Relaxed point defects in Ag2CdSnSe3S (Cm)

Each is one defect in a periodic cell, named by the atoms that it adds and removes. Nearby atoms may have rearranged, and its site needn't be the most stable one. Unless it was free, the lattice is the bulk crystal's, which may come from another functional.

Ag in place of one Se atom (Ag13Cd6S6Se17Sn6, charge -2, atomic moments summing to 0.7 μB), loosely relaxed in r2SCAN+rVV10:
48
Lattice="4.1128 8.399 -6.1136 4.1773 8.399 6.1183 8.2901 -8.399 0.0047" pbc="T T T"
S 12.347 -0.013 -4.58
S 8.429 4.326 -4.578
Cd 6.607 8.165 -3.842
Sn 10.451 0.023 -3.086
Cd 10.534 4.354 -3.136
Cd 6.23 -0.174 -2.908
Sn 6.49 3.988 -2.949
Se 6.366 10.246 -1.855
Se 1.875 2.069 -1.765
Se 6.32 6.333 -1.768
Se 10.43 -2.063 -1.601
Se 10.511 2.122 -1.626
Se 10.601 6.508 -1.629
Se 10.699 10.44 -1.555
Se 14.747 6.053 -1.475
Se 6.05 -2.391 -1.441
Se 6.186 1.744 -1.082
Ag 3.857 2.92 -0.444
Ag 8.39 6.574 -0.192
Ag 8.426 10.385 -0.228
Ag 8.214 -1.83 -0.128
Ag 12.704 2.213 -0.085
Ag 4.332 6.026 -0.1
Ag 8.548 1.931 0.135
Ag 12.593 6.272 0.057
Ag 8.58 14.743 0.137
Ag 8.226 -6.343 0.179
Ag 12.692 10.673 0.159
Ag 3.669 -1.966 0.402
Ag 4.605 0.518 0.717
Se 8.578 4.299 1.325
Se 4.464 8.337 1.302
Se 8.605 -4.084 1.406
Se 8.618 12.478 1.446
S 12.478 4.193 1.484
S 8.466 8.468 1.511
S 8.669 -0.094 1.59
S 4.263 4.169 1.604
Se 12.512 8.435 1.57
Sn 6.427 0.102 2.742
Cd 6.392 12.658 2.815
Sn 6.466 8.413 2.871
Cd 10.724 -0.232 3.014
Sn 2.265 4.06 3.031
Cd 6.482 4.085 2.951
Sn 10.533 4.102 2.98
Se 6.338 6.352 4.353
Se 10.514 2.015 4.461

Ag in place of one Sn atom (Ag13Cd6S6Se18Sn5, charge -3), relaxed in r2SCAN+rVV10:
48
Lattice="4.1128 8.399 -6.1136 4.1773 8.399 6.1183 8.2901 -8.399 0.0047" pbc="T T T"
S 4.243 8.396 -4.716
S 8.324 4.224 -4.564
Cd 6.2 8.384 -3.26
Ag 10.57 -0.032 -3.209
Sn 6.352 4.195 -3.133
Cd 2.199 4.363 -3.051
Cd 10.432 4.019 -3.044
Se 2.188 2.06 -1.681
Se 10.455 6.325 -1.666
Se 6.314 -2.123 -1.615
Se 6.305 2.142 -1.624
Se 6.315 6.244 -1.614
Se 14.602 6.217 -1.605
Se 6.305 10.524 -1.607
Se 10.479 10.456 -1.614
Se 10.473 -2.013 -1.523
Se 10.467 1.979 -1.544
Ag 8.435 -6.415 -0.003
Ag 4.234 -2.221 0.001
Ag 8.415 -1.967 -0.002
Ag 8.411 1.966 -0.026
Ag 4.211 2.22 -0.016
Ag 12.463 2.309 0.001
Ag 4.198 6.131 0.01
Ag 12.477 6.214 0.024
Ag 8.404 6.443 -0.024
Ag 8.384 10.354 -0.014
Ag 8.399 14.812 -0.002
Ag 12.537 10.613 0.054
Se 12.655 8.406 1.347
Se 8.462 -4.194 1.446
Se 4.376 0.01 1.427
Se 8.528 4.215 1.409
Se 4.374 8.411 1.378
Se 8.509 12.576 1.419
S 8.35 0.013 1.543
S 8.351 8.392 1.539
S 4.202 4.164 1.562
S 12.547 4.233 1.579
Cd 10.599 8.403 2.833
Cd 6.361 4.185 2.931
Sn 6.391 -0.005 2.989
Cd 10.505 -0.002 2.953
Sn 2.205 4.168 2.979
Sn 10.562 4.23 2.979
Sn 6.377 8.397 2.964
Se 10.504 2.185 4.506
Se 6.365 6.333 4.473

Ag in place of one Sn atom (Ag13Cd6S6Se18Sn5, charge -2, atomic moments summing to 0.8 μB), relaxed in r2SCAN+rVV10:
48
Lattice="4.1128 8.399 -6.1136 4.1773 8.399 6.1183 8.2901 -8.399 0.0047" pbc="T T T"
S 4.244 8.4 -4.698
S 8.323 4.196 -4.569
Ag 10.576 -0.022 -3.202
Cd 6.217 8.393 -3.24
Cd 10.441 4.014 -3.066
Sn 6.351 4.197 -3.131
Cd 2.195 4.374 -3.069
Se 2.206 2.084 -1.672
Se 10.447 6.303 -1.66
Se 6.318 -2.132 -1.617
Se 6.324 2.143 -1.625
Se 6.303 6.246 -1.613
Se 14.606 6.223 -1.61
Se 10.46 10.444 -1.62
Se 6.3 10.539 -1.609
Se 10.454 -1.971 -1.522
Se 10.46 1.953 -1.537
Ag 8.433 -6.442 -0.024
Ag 4.247 -2.239 0.012
Ag 8.412 -1.994 0.025
Ag 8.414 1.971 0.006
Ag 4.238 2.207 -0.01
Ag 12.456 2.308 0.014
Ag 4.183 6.135 0.014
Ag 12.48 6.22 0.012
Ag 8.39 6.456 -0.025
Ag 8.372 10.368 -0.001
Ag 12.52 10.599 0.041
Ag 8.409 14.828 -0.012
Se 8.474 -4.23 1.428
Se 4.37 -0.003 1.42
Se 8.527 4.222 1.4
Se 4.382 8.416 1.38
Se 12.663 8.398 1.357
Se 8.509 12.603 1.413
S 8.336 -0.002 1.546
S 4.205 4.169 1.545
S 8.358 8.4 1.533
S 12.54 4.247 1.566
Cd 10.596 8.399 2.846
Cd 10.502 -0.001 2.947
Cd 6.359 4.189 2.935
Sn 6.377 -0.021 2.989
Sn 2.217 4.177 2.977
Sn 10.556 4.225 2.979
Sn 6.388 8.417 2.961
Se 10.496 2.179 4.503
Se 6.381 6.354 4.47

Cd in place of one S atom (Ag12Cd7S5Se18Sn6, charge +2), loosely relaxed in r2SCAN+rVV10:
48
Lattice="4.1128 8.399 -6.1136 4.1773 8.399 6.1183 8.2901 -8.399 0.0047" pbc="T T T"
S 8.37 4.213 -4.578
Cd 4.401 6.855 -3.722
Sn 10.508 -0.002 -3.197
Sn 6.469 4.065 -3.125
Cd 10.457 4.162 -3.075
Cd 7.145 8.579 -2.583
Se 6.186 6.229 -1.691
Se 6.302 -2.131 -1.646
Se 10.139 -2.039 -1.558
Se 2.431 1.997 -1.593
Se 10.331 1.99 -1.607
Se 6.306 2.106 -1.567
Se 14.489 6.276 -1.618
Se 10.456 6.369 -1.596
Se 10.477 10.498 -1.64
Se 6.144 10.682 -1.502
Ag 8.444 -5.886 -0.656
Ag 8.457 14.273 -0.5
Ag 3.979 6.187 -0.135
Ag 8.34 10.398 -0.132
Ag 8.377 6.608 -0.045
Ag 4.324 -2.222 0.066
Ag 8.332 1.945 0.09
Ag 12.271 2.155 0.069
Ag 12.474 6.14 0.086
Ag 12.464 10.636 0.06
Ag 8.153 -2.14 0.226
Ag 4.372 2.285 0.212
Se 8.473 4.295 1.26
Se 4.406 8.337 1.349
Se 4.524 0 1.446
Se 12.644 8.407 1.373
Se 8.456 -4.41 1.461
S 8.457 -0.048 1.527
S 12.437 4.147 1.531
S 4.195 4.322 1.547
S 8.367 8.532 1.502
Se 8.483 12.646 1.519
Cd 10.6 0.027 2.938
Cd 6.381 4.236 2.884
Sn 10.43 4.262 2.91
Sn 6.396 8.42 2.928
Cd 10.512 8.395 2.911
Sn 6.569 0.01 3.011
Sn 2.22 4.233 2.951
Cd 14.444 4.167 3.084
Se 10.334 2.205 4.434
Se 6.538 6.384 4.462

Cd in place of one S atom (Ag12Cd7S5Se18Sn6, charge -2), relaxed in r2SCAN+rVV10:
48
Lattice="4.1128 8.399 -6.1136 4.1773 8.399 6.1183 8.2901 -8.399 0.0047" pbc="T T T"
Cd 4.324 7.307 -4.802
S 8.272 4.148 -4.595
Cd 6.392 8.674 -3.585
Sn 10.392 -0.231 -3.247
Cd 10.381 4.057 -3.088
Sn 6.39 4.347 -3.061
Se 6.311 6.544 -1.771
Se 6.349 -2.203 -1.7
Se 10.395 1.861 -1.638
Se 2.252 2.051 -1.617
Se 6.34 2.284 -1.586
Se 10.469 6.347 -1.646
Se 6.327 10.501 -1.608
Se 10.606 10.588 -1.59
Se 14.383 6.116 -1.48
Se 10.178 -2.101 -1.396
Ag 8.542 14.017 -0.96
Ag 4.209 6.124 -0.241
Ag 8.369 6.825 -0.079
Ag 12.814 10.562 -0.119
Ag 8.437 10.825 -0.063
Ag 12.432 2.137 0.005
Ag 4.288 2.392 0.028
Ag 4.573 -2.238 0.176
Ag 8.453 2.028 0.167
Ag 8.094 -1.996 0.257
Ag 12.262 6.195 0.318
Ag 8.959 -6.972 0.566
Se 8.322 4.482 1.054
Se 8.42 -4.422 1.408
Se 4.675 0.122 1.375
Se 4.309 8.27 1.433
Se 12.364 8.483 1.503
S 8.293 8.756 1.465
S 12.309 4.078 1.568
S 4.076 4.316 1.593
Se 8.39 12.93 1.596
S 8.561 0.029 1.675
Cd 6.391 4.22 2.739
Sn 6.357 8.461 2.924
Sn 2.086 4.154 3.002
Sn 6.56 0.069 3.064
Sn 10.184 3.821 3.089
Cd 14.275 4.245 3.094
Cd 10.283 8.42 3.079
Cd 10.626 0.025 3.256
Se 6.716 6.378 4.412
Se 11.074 1.769 5.101

Cd in place of one S atom (Ag12Cd7S5Se18Sn6, charge -4), loosely relaxed in r2SCAN+rVV10:
48
Lattice="4.1128 8.399 -6.1136 4.1773 8.399 6.1183 8.2901 -8.399 0.0047" pbc="T T T"
Cd 11.988 0.147 -5.467
S 8.24 4.05 -4.486
Cd 6.078 8.34 -3.998
Sn 10.354 0.067 -3.223
Sn 6.263 4.004 -3.036
Cd 10.349 4.095 -3.006
Sn 6.277 12.51 -2.5
Se 2.427 2.182 -1.907
Se 6.065 6.306 -1.946
Se 6.252 9.86 -1.817
Se 6.35 -2.467 -1.665
Se 10.618 10.59 -1.734
Se 10.306 -2.03 -1.64
Se 10.485 6.413 -1.528
Se 6.239 2.003 -1.448
Se 10.255 1.977 -1.447
Se 15.1 6.578 -0.849
Ag 8.083 6.851 -0.412
Ag 8.343 10.375 -0.35
Ag 12.628 2.205 -0.21
Ag 4.199 6.147 -0.071
Ag 12.719 10.481 -0.066
Ag 4.358 -2.465 0.022
Ag 12.65 6.375 0.042
Ag 8.286 -1.965 0.083
Ag 4.15 2.26 0.231
Ag 9.424 -5.972 0.328
Ag 9.474 14.734 0.308
Ag 8.309 2.042 0.385
Se 8.324 4.564 1.01
Se 4.628 -0.117 1.331
S 12.4 4.179 1.307
Se 8.534 12.503 1.344
Se 12.434 0 1.463
S 8.244 8.521 1.454
S 3.914 4.275 1.609
Se 12.228 8.472 1.616
S 8.606 -0.014 1.749
Se 8.471 -4.055 1.75
Cd 6.239 4.187 2.516
Cd 14.454 4.409 2.713
Sn 10.286 3.754 2.782
Sn 6.258 8.45 2.845
Sn 6.519 0.011 3.017
Cd 10.133 8.15 3.17
Cd 10.582 0.071 3.481
Se 6.649 6.327 4.182
Se 11.059 2.075 5.156

Cd in place of one S atom (Ag12Cd7S5Se18Sn6, charge -3, atomic moments summing to 0.7 μB), loosely relaxed in r2SCAN+rVV10:
48
Lattice="4.1128 8.399 -6.1136 4.1773 8.399 6.1183 8.2901 -8.399 0.0047" pbc="T T T"
Cd 11.976 0.07 -5.532
S 8.248 4.126 -4.486
Cd 5.964 8.292 -3.88
Sn 10.373 0.029 -3.211
Sn 6.284 4.126 -3.019
Cd 10.331 4.105 -2.988
Sn 6.298 12.6 -2.804
Se 2.503 2.126 -1.874
Se 6.236 10.136 -1.872
Se 6.184 6.383 -1.827
Se 10.572 10.552 -1.659
Se 6.303 -2.298 -1.618
Se 10.34 -2.04 -1.592
Se 10.314 1.97 -1.46
Se 6.295 2.121 -1.454
Se 10.565 6.375 -1.527
Se 15.105 6.326 -1.066
Ag 8.254 6.671 -0.269
Ag 8.298 10.352 -0.286
Ag 12.613 2.308 -0.15
Ag 4.21 6.196 -0.073
Ag 9.116 -5.874 -0.02
Ag 12.724 6.354 0.036
Ag 12.618 10.53 0.044
Ag 4.301 -2.362 0.052
Ag 8.279 -1.952 0.055
Ag 4.218 2.175 0.222
Ag 8.347 1.99 0.299
Ag 9.48 14.723 0.355
Se 8.365 4.462 1.12
S 12.437 4.242 1.408
Se 4.187 8.448 1.397
S 8.247 8.504 1.442
Se 8.545 12.509 1.388
Se 4.514 -0.096 1.454
S 4.008 4.262 1.537
Se 8.403 -4.099 1.636
Se 12.263 8.429 1.608
S 8.528 -0.038 1.714
Cd 6.28 4.134 2.629
Cd 14.517 4.381 2.783
Sn 6.269 8.424 2.84
Sn 10.342 3.871 2.931
Sn 6.481 0.001 3.049
Cd 10.165 8.31 3.152
Cd 10.564 -0.115 3.304
Se 6.604 6.312 4.204
Se 10.878 1.807 5.095

Cd in place of one Se atom (Ag12Cd7S6Se17Sn6, charge +2), loosely relaxed in r2SCAN+rVV10:
48
Lattice="4.1128 8.399 -6.1136 4.1773 8.399 6.1183 8.2901 -8.399 0.0047" pbc="T T T"
S 4.155 8.309 -4.631
S 8.345 4.007 -4.436
Cd 10.665 4.997 -3.753
Cd 6.293 8.387 -3.267
Sn 6.207 4.29 -3.151
Sn 10.551 0.1 -3.108
Cd 2.17 4.341 -3.071
Cd 9.075 2.309 -2.458
Se 6.415 2.094 -1.742
Se 14.65 6.225 -1.667
Se 6.011 10.537 -1.733
Se 6.329 -2.182 -1.586
Se 2.239 2.107 -1.594
Se 6.304 6.28 -1.61
Se 10.393 6.439 -1.635
Se 10.506 -1.913 -1.529
Se 10.413 10.572 -1.525
Ag 12.511 5.885 -0.253
Ag 8.108 10.335 -0.209
Ag 8.364 -6.62 -0.117
Ag 8.391 -1.933 0.014
Ag 4.292 2.123 0.009
Ag 4.243 5.992 0.003
Ag 8.323 6.603 0.011
Ag 8.406 14.732 -0.034
Ag 4.38 -2.37 0.136
Ag 12.469 10.345 0.14
Ag 8.003 2.112 0.321
Ag 12.943 2.164 0.458
Se 8.649 -4.301 1.207
Se 4.422 -0.069 1.429
Se 8.582 4.346 1.377
Se 12.73 8.078 1.35
Se 8.436 12.517 1.375
Se 4.417 8.232 1.462
S 8.335 8.534 1.533
S 8.339 0.016 1.564
S 4.3 4.087 1.558
S 12.511 4.261 1.603
Cd 10.517 8.192 2.773
Sn 2.28 4.202 2.918
Cd 10.518 0.032 2.951
Sn 10.546 4.158 3.027
Cd 6.426 4.31 2.981
Sn 6.389 0.166 3.051
Sn 6.428 8.419 3.056
Se 10.405 2.137 4.553
Se 6.474 6.397 4.62

Cd in place of one Se atom (Ag12Cd7S6Se17Sn6, charge -2), relaxed in r2SCAN+rVV10:
48
Lattice="4.1128 8.399 -6.1136 4.1773 8.399 6.1183 8.2901 -8.399 0.0047" pbc="T T T"
S 12.297 0.062 -4.557
S 8.54 4.608 -4.533
Cd 6.394 8.238 -3.559
Sn 10.389 0.088 -3.074
Cd 10.596 4.347 -3.088
Sn 6.664 3.887 -2.877
Se 1.887 2.106 -1.788
Se 6.476 -2.323 -1.694
Se 10.462 -2.042 -1.664
Se 6.312 6.295 -1.739
Se 6.389 10.353 -1.719
Se 10.392 2.139 -1.557
Se 10.697 10.422 -1.557
Se 14.703 6.136 -1.478
Se 10.696 6.466 -1.534
Se 5.937 1.334 -0.883
Ag 4.187 -2.528 -0.475
Ag 3.865 2.845 -0.356
Ag 8.418 6.524 -0.266
Ag 12.606 2.175 -0.101
Ag 4.311 6.032 -0.105
Ag 8.499 10.426 -0.117
Ag 8.445 -1.909 0.042
Ag 8.205 -6.369 0.066
Ag 8.297 1.972 0.084
Ag 12.638 6.372 0.213
Ag 12.647 11.013 0.153
Ag 8.438 14.769 0.252
Cd 4.248 0.096 0.766
Se 8.551 4.302 1.33
Se 4.417 8.338 1.32
Se 8.627 -4.176 1.439
S 12.559 4.177 1.418
S 8.401 8.401 1.457
Se 12.538 8.652 1.476
Se 8.738 12.521 1.484
S 8.586 -0.022 1.612
S 4.269 4.208 1.625
Sn 6.367 0.016 2.819
Cd 6.485 12.663 2.769
Sn 10.602 4.067 2.862
Sn 6.436 8.426 2.868
Cd 10.649 -0.172 3
Cd 6.479 4.116 3.001
Cd 10.399 8.352 3.035
Sn 2.292 4.115 3.074
Se 10.445 2.074 4.441
Se 6.2 6.404 4.424

Cd in place of one Se atom (Ag12Cd7S6Se17Sn6, charge -1, atomic moments summing to 0.7 μB), loosely relaxed in r2SCAN+rVV10:
48
Lattice="4.1128 8.399 -6.1136 4.1773 8.399 6.1183 8.2901 -8.399 0.0047" pbc="T T T"
S 12.275 0.035 -4.609
S 8.479 4.463 -4.458
Cd 6.38 8.251 -3.681
Sn 10.411 0.045 -3.071
Cd 6.265 -0.086 -3.01
Cd 10.611 4.296 -3.044
Sn 6.496 3.998 -2.919
Se 1.869 2.074 -1.805
Se 6.307 6.335 -1.753
Se 6.392 10.3 -1.77
Se 10.497 -2.085 -1.663
Se 10.665 6.493 -1.614
Se 10.703 10.379 -1.599
Se 6.387 -2.305 -1.545
Se 10.432 2.092 -1.549
Se 14.681 6.103 -1.473
Se 6.036 1.726 -1.091
Ag 3.745 2.835 -0.292
Ag 8.434 6.558 -0.257
Ag 4.095 -2.455 -0.242
Ag 8.505 10.327 -0.181
Ag 12.651 2.188 -0.094
Ag 4.323 6.027 -0.059
Ag 8.476 -1.902 0.027
Ag 8.212 -6.346 0.078
Ag 8.358 2.01 0.137
Ag 12.573 6.349 0.164
Ag 12.62 10.912 0.152
Ag 8.422 14.73 0.209
Cd 4.326 0.233 0.711
Se 4.451 8.338 1.314
Se 8.619 -4.166 1.443
S 12.505 4.192 1.436
Se 8.553 4.36 1.354
Se 8.687 12.455 1.44
S 8.451 8.401 1.495
Se 12.54 8.589 1.508
S 8.704 -0.008 1.579
S 4.278 4.177 1.641
Sn 6.479 0.025 2.714
Cd 6.423 12.638 2.764
Sn 10.566 4.115 2.922
Sn 6.46 8.399 2.863
Cd 10.731 -0.168 3.047
Cd 6.484 4.102 3.014
Sn 2.285 4.092 3.07
Se 6.214 6.386 4.421
Se 10.444 2.089 4.46

Cd in place of one Sn atom (Ag12Cd7S6Se18Sn5, charge -2), relaxed in r2SCAN+rVV10:
48
Lattice="4.1128 8.399 -6.1136 4.1773 8.399 6.1183 8.2901 -8.399 0.0047" pbc="T T T"
S 4.255 8.401 -4.664
S 8.32 4.224 -4.572
Cd 10.519 -0.016 -3.156
Cd 6.265 8.384 -3.233
Cd 10.451 4.101 -3.099
Sn 6.353 4.196 -3.135
Cd 2.195 4.276 -3.105
Se 2.18 2.036 -1.653
Se 6.302 -2.141 -1.613
Se 6.297 2.146 -1.623
Se 10.458 2.064 -1.551
Se 6.323 6.24 -1.612
Se 14.61 6.223 -1.604
Se 10.46 6.348 -1.648
Se 10.484 10.449 -1.618
Se 6.324 10.532 -1.61
Se 10.466 -2.087 -1.545
Ag 8.406 -6.417 0.011
Ag 4.221 -2.223 0.001
Ag 8.392 -1.946 -0.014
Ag 8.384 1.957 -0.023
Ag 4.216 2.243 -0.008
Ag 12.495 2.281 -0.007
Ag 4.21 6.148 0.006
Ag 12.505 6.187 0.015
Ag 8.398 6.435 -0.013
Ag 8.395 10.348 -0.01
Ag 12.55 10.63 0.042
Ag 8.391 14.828 0.008
Se 12.61 8.402 1.348
Se 8.491 -4.182 1.425
Se 4.392 0.015 1.407
Se 8.529 4.206 1.407
Se 4.376 8.408 1.382
Se 8.521 12.578 1.402
S 8.358 0.011 1.542
S 8.344 8.389 1.536
S 4.206 4.182 1.559
S 12.529 4.214 1.563
Cd 6.364 4.185 2.934
Cd 10.555 8.396 2.877
Sn 6.397 0 2.982
Cd 10.508 -0.007 2.952
Sn 2.219 4.176 2.981
Sn 10.554 4.216 2.978
Sn 6.378 8.391 2.966
Se 10.506 2.172 4.503
Se 6.353 6.339 4.477

Cd in place of one Sn atom (Ag12Cd7S6Se18Sn5, charge -1, atomic moments summing to 0.8 μB), relaxed in r2SCAN+rVV10:
48
Lattice="4.1128 8.399 -6.1136 4.1773 8.399 6.1183 8.2901 -8.399 0.0047" pbc="T T T"
S 4.255 8.399 -4.656
S 8.322 4.204 -4.579
Cd 10.504 -0.013 -3.166
Cd 6.271 8.392 -3.215
Cd 10.454 4.108 -3.103
Sn 6.353 4.198 -3.135
Cd 2.201 4.278 -3.1
Se 6.31 -2.143 -1.608
Se 2.19 2.041 -1.649
Se 6.312 2.149 -1.62
Se 6.317 6.24 -1.61
Se 14.611 6.228 -1.607
Se 10.456 6.343 -1.643
Se 10.47 10.447 -1.619
Se 6.316 10.543 -1.605
Se 10.464 -2.074 -1.542
Se 10.456 2.061 -1.549
Ag 8.413 -6.44 0.004
Ag 4.229 -2.234 0.008
Ag 8.407 -1.973 0.006
Ag 8.399 1.956 -0.001
Ag 4.227 2.233 -0.003
Ag 12.485 2.289 0.009
Ag 4.205 6.144 0.012
Ag 12.503 6.183 0.012
Ag 8.392 6.442 -0.01
Ag 8.389 10.362 0.002
Ag 12.54 10.63 0.026
Ag 8.397 14.836 0.005
Se 12.6 8.402 1.336
Se 8.493 -4.213 1.413
Se 4.381 0.004 1.399
Se 8.529 4.209 1.396
Se 4.373 8.413 1.37
Se 8.518 12.6 1.396
S 8.346 -0.003 1.536
S 4.212 4.181 1.549
S 8.349 8.397 1.528
S 12.535 4.23 1.562
Cd 10.503 -0.005 2.945
Cd 6.367 4.189 2.936
Cd 10.548 8.396 2.891
Sn 6.385 -0.004 2.98
Sn 2.227 4.179 2.978
Sn 10.551 4.218 2.978
Sn 6.379 8.399 2.957
Se 10.508 2.169 4.501
Se 6.361 6.349 4.476

Sn in place of one S atom (Ag12Cd6S5Se18Sn7, charge -2), loosely relaxed in r2SCAN+rVV10:
48
Lattice="4.1128 8.399 -6.1136 4.1773 8.399 6.1183 8.2901 -8.399 0.0047" pbc="T T T"
Ag 5.244 6.316 -5.54
Sn 12.267 0.332 -5.371
S 8.283 4.157 -4.465
Cd 6.101 8.033 -3.494
Sn 10.461 0.001 -3.213
Cd 10.471 4.095 -3.112
Sn 6.329 4.048 -2.998
Sn 6.281 12.758 -2.746
Se 6.152 10.211 -1.911
Se 2.366 2.07 -1.742
Se 10.501 10.438 -1.666
Se 6.277 -2.183 -1.613
Se 10.374 -2.084 -1.638
Se 6.25 6.143 -1.557
Se 10.31 1.972 -1.537
Se 10.628 6.298 -1.546
Se 6.242 2.068 -1.412
Se 15.226 6.78 -0.799
Ag 8.473 -5.702 -0.501
Ag 8.213 10.201 -0.371
Ag 12.547 2.244 -0.152
Ag 8.425 6.594 -0.167
Ag 4.152 -2.375 -0.015
Ag 8.344 -1.993 0.026
Ag 4.102 6.159 0.048
Ag 12.783 6.322 -0.024
Ag 12.506 10.612 0.064
Ag 8.337 1.897 0.202
Ag 4.146 2.112 0.264
Se 8.478 4.318 1.243
S 12.501 4.217 1.411
Se 4.253 8.439 1.409
Se 8.61 12.366 1.383
Se 8.495 -4.138 1.526
Se 4.494 -0.177 1.458
Se 12.401 8.442 1.54
S 8.29 8.465 1.47
S 4.027 4.179 1.572
S 8.528 -0.079 1.681
Cd 6.253 4.085 2.72
Sn 10.489 4.296 2.814
Cd 6.357 12.664 2.824
Sn 6.322 8.396 2.893
Sn 6.493 -0.081 3.015
Cd 10.292 8.407 3.05
Cd 10.596 -0.069 3.253
Se 6.434 6.261 4.286
Se 10.373 2.34 4.4

Sn in place of one S atom (Ag12Cd6S5Se18Sn7, charge -1, atomic moments summing to 0.7 μB), loosely relaxed in r2SCAN+rVV10:
48
Lattice="4.1128 8.399 -6.1136 4.1773 8.399 6.1183 8.2901 -8.399 0.0047" pbc="T T T"
Ag 5.466 6.298 -5.537
Sn 12.254 0.18 -5.35
S 8.259 4.201 -4.463
Cd 6.209 8.195 -3.521
Sn 10.373 0.054 -3.218
Cd 10.403 4.132 -3.053
Sn 6.317 4.097 -2.977
Sn 14.569 4.391 -2.791
Se 6.233 10.297 -1.874
Se 2.362 2.071 -1.756
Se 10.491 10.451 -1.68
Se 6.358 -2.163 -1.625
Se 10.373 -2.018 -1.644
Se 6.195 6.254 -1.623
Se 10.304 1.984 -1.516
Se 10.611 6.309 -1.499
Se 6.266 2.13 -1.371
Se 15.239 6.797 -0.846
Ag 8.443 -5.833 -0.526
Ag 8.251 10.278 -0.263
Ag 12.574 2.269 -0.186
Ag 8.344 6.542 -0.168
Ag 4.233 -2.411 -0.092
Ag 12.813 6.327 -0.024
Ag 8.386 -2.216 0.107
Ag 4.096 6.178 0.066
Ag 12.466 10.634 0.089
Ag 4.122 2.092 0.246
Ag 8.362 1.79 0.251
Se 8.483 4.259 1.227
Se 4.541 -0.196 1.406
S 12.492 4.217 1.41
Se 4.241 8.473 1.397
Se 8.588 12.447 1.412
S 4.012 4.181 1.544
S 8.29 8.446 1.458
Se 12.349 8.455 1.527
Se 8.438 -4.37 1.562
S 8.496 -0.212 1.674
Cd 6.247 4.076 2.686
Sn 10.485 4.315 2.81
Cd 6.327 12.708 2.846
Sn 6.312 8.406 2.86
Sn 6.481 -0.089 3.044
Cd 10.256 8.465 3.089
Cd 10.565 -0.044 3.214
Se 6.469 6.269 4.241
Se 10.322 2.342 4.403

Sn in place of one Se atom (Ag12Cd6S6Se17Sn7, charge -2), relaxed in r2SCAN+rVV10:
48
Lattice="4.1128 8.399 -6.1136 4.1773 8.399 6.1183 8.2901 -8.399 0.0047" pbc="T T T"
S 12.413 0.007 -4.542
S 8.461 4.045 -4.508
Cd 6.558 8.476 -3.508
Sn 10.457 0.004 -3.114
Cd 10.549 4.234 -3.061
Sn 6.467 4.166 -3.034
Cd 6.261 0.052 -2.934
Se 10.371 -2.1 -1.657
Se 1.995 2.094 -1.736
Se 6.362 6.4 -1.72
Se 10.43 2.021 -1.551
Se 10.533 6.41 -1.585
Se 10.489 10.388 -1.629
Se 6.302 10.47 -1.644
Se 6.21 -2.218 -1.535
Se 14.576 6.261 -1.496
Se 6.063 2.194 -1.345
Ag 4.257 6.019 -0.249
Ag 12.569 10.658 -0.131
Ag 8.303 -1.887 0.012
Ag 8.286 1.886 0.012
Ag 12.539 2.06 0.02
Ag 8.386 6.429 -0.046
Ag 8.385 10.32 -0.045
Ag 8.331 -6.389 0.105
Ag 4.131 -2.506 0.063
Ag 3.818 2.597 0.052
Ag 8.387 14.823 0.066
Ag 12.482 6.309 0.161
Sn 4.464 0.054 0.726
S 12.576 4.141 1.382
Se 8.553 4.182 1.369
Se 4.443 8.24 1.37
Se 8.648 12.565 1.392
Se 8.562 -4.143 1.45
Se 12.545 8.52 1.528
S 8.514 -0.009 1.625
S 8.419 8.387 1.57
S 4.201 4.385 1.66
Sn 6.304 -0.027 2.8
Cd 6.424 12.615 2.779
Sn 10.639 4.232 2.908
Cd 10.63 -0.034 2.983
Cd 6.43 4.124 2.954
Sn 6.43 8.366 2.97
Sn 2.233 4.214 3.096
Se 10.565 2.168 4.46
Se 6.31 6.311 4.489

Sn in place of one Se atom (Ag12Cd6S6Se17Sn7, charge -1, atomic moments summing to 0.6 μB), loosely relaxed in r2SCAN+rVV10:
48
Lattice="4.1128 8.399 -6.1136 4.1773 8.399 6.1183 8.2901 -8.399 0.0047" pbc="T T T"
S 8.428 4.26 -4.492
S 4.131 8.401 -4.518
Cd 6.51 8.412 -3.37
Cd 6.281 0.021 -3.055
Sn 10.462 0.013 -3.103
Sn 6.421 4.235 -3.089
Cd 10.566 4.26 -3.052
Se 1.956 2.051 -1.708
Se 6.335 -2.213 -1.599
Se 10.432 -2.072 -1.626
Se 10.433 2.048 -1.571
Se 6.283 6.318 -1.634
Se 10.548 6.423 -1.568
Se 10.559 10.386 -1.591
Se 6.284 10.481 -1.601
Se 6.243 2.216 -1.527
Se 14.61 6.221 -1.539
Ag 4.129 -2.53 -0.209
Ag 3.988 2.556 -0.192
Ag 8.389 6.444 -0.078
Ag 8.419 10.31 -0.086
Ag 8.383 -1.866 0.03
Ag 8.334 1.906 0.035
Ag 12.515 2.142 0.035
Ag 4.229 6.015 -0.041
Ag 12.582 10.765 0.024
Ag 8.276 -6.402 0.141
Ag 12.539 6.276 0.12
Ag 8.332 14.814 0.125
Sn 4.341 0.014 0.81
Se 8.564 -4.145 1.435
Se 8.561 4.215 1.376
Se 4.401 8.295 1.371
Se 8.607 12.536 1.403
S 12.547 4.177 1.457
S 8.387 8.387 1.543
Se 12.599 8.509 1.475
S 8.471 0.012 1.627
S 4.22 4.174 1.628
Sn 6.28 -0.01 2.836
Sn 10.602 4.185 2.932
Sn 6.406 8.367 2.946
Cd 6.401 12.612 2.864
Cd 10.58 -0.036 2.99
Cd 6.44 4.096 2.964
Sn 2.243 4.165 3.066
Se 10.519 2.162 4.493
Se 6.205 6.311 4.451
